Relaxed crystal structures

Bi2Po2S (R-3m), relaxed in r2SCAN+rVV10:
{"group": "R-3m", "cell": {"a": 4.32, "c": 30.633}, "sites": [["Bi", "6c", 0, 0, 0.3886], ["Po", "6c", 0, 0, 0.2174], ["S", "3a", 0, 0, 0]]}

Bi2PoSe2 (R-3m), relaxed in r2SCAN+rVV10:
{"group": "R-3m", "cell": {"a": 4.271, "c": 30.059}, "sites": [["Bi", "6c", 0, 0, 0.4065], ["Se", "6c", 0, 0, 0.211], ["Po", "3a", 0, 0, 0]]}

Bi2PoTe2 (R-3m), relaxed in r2SCAN+rVV10:
{"group": "R-3m", "cell": {"a": 4.427, "c": 31.612}, "sites": [["Bi", "6c", 0, 0, 0.4003], ["Te", "6c", 0, 0, 0.2126], ["Po", "3a", 0, 0, 0]]}
